Relaxed point defects in HoY3Fe4Ge8O28 (P1)

Each is one defect in a periodic cell, named by the atoms that it adds and removes. Nearby atoms may have rearranged, and its site needn't be the most stable one. Unless it was free, the lattice is the bulk crystal's, which may come from another functional.

One interstitial Mg atom (Fe8Ge16Ho2MgO56Y6, net moment 2 μB), relaxed in r2SCAN+U with the lattice free:
89
Lattice="-4.869 -0.0574 9.5639 -6.6712 8.6566 -0.0699 -20.0582 8.6216 -0.1289" pbc="T T T"
Fe -10.118 4.378 -0.062
Y -6.663 3.509 0.044
Fe -10.011 7.788 -0.007
O -21.658 13.342 0.806
O -15.102 7.646 0.86
O -18.009 8.948 0.89
O -17.96 11.78 0.935
O -4.496 3.314 0.983
O -8.433 4.454 0.987
O -8.254 7.484 0.974
O -13.78 10.202 1.12
O -20.554 10.36 1.126
O -23.823 14.76 1.073
O -10.471 5.959 1.249
O -10.935 9.185 1.276
O -6.349 5.714 1.751
Ge -8.132 5.973 1.813
Ge -14.857 6.165 1.775
O -13.049 6.413 1.935
Ge -17.768 10.339 1.92
Ge -4.124 2.078 2.159
Fe -12.46 8.489 2.252
Ge -24.899 14.649 2.493
Ge -11.459 5.939 2.687
Ge -14.491 10.352 2.715
O -16.252 10.217 2.837
Ge -20.914 10.505 2.816
O -22.711 10.939 2.949
O -18.855 10.319 3.322
O -15.47 6.081 3.389
O -5.307 1.84 3.452
O -8.7 6.009 3.453
O -14.055 8.846 3.541
O -20.642 12.09 3.527
O -24.622 13.248 3.514
O -18.104 7.43 3.575
O -11.286 7.424 3.641
O -7.536 3.177 3.658
O -11.243 4.553 3.705
O -20.967 8.978 3.675
Fe -19.227 8.663 4.646
Y -22.501 12.865 4.595
Fe -5.796 3.416 4.693
Y -15.806 7.822 4.7
Y -9.163 7.815 4.692
Fe -19.151 12.097 4.748
Y -9.098 4.27 4.787
Mg -12.492 8.715 4.965
O -27.099 16.116 5.606
O -17.521 8.87 5.695
O -17.449 11.877 5.716
O -24.261 11.993 5.679
O -13.682 4.625 5.798
O -6.958 4.687 5.779
O -13.806 7.464 5.801
O -10.687 8.935 5.768
O -19.604 10.4 5.894
O -16.292 6.046 5.953
O -9.641 6.053 5.987
O -6.164 1.793 6.055
O -22.2 10.758 6.356
O -15.425 10.348 6.46
Ge -17.207 10.369 6.55
Ge -23.99 10.456 6.477
Ge -26.785 14.735 6.662
Ge -13.564 6.058 6.797
Ge -20.726 10.48 7.266
Ge -7.233 1.748 7.458
Ge -10.276 6.037 7.59
Ge -16.714 6.118 7.644
O -18.589 6.425 7.582
O -12.048 6.122 7.706
O -24.457 10.36 8.141
O -27.843 14.7 8.091
O -14.685 5.948 8.156
O -20.634 8.978 8.211
O -17.838 10.378 8.159
O -30.032 16.133 8.335
O -9.955 4.546 8.439
O -13.603 9.013 8.376
O -20.414 11.778 8.397
O -7.047 3.193 8.456
O -16.607 7.637 8.532
O -23.423 13.258 8.461
Ho -18.572 8.472 8.964
Fe -28.263 13.086 9.318
Fe -21.71 7.697 9.416
Ho -11.654 8.602 9.408
Y -24.971 12.061 9.414
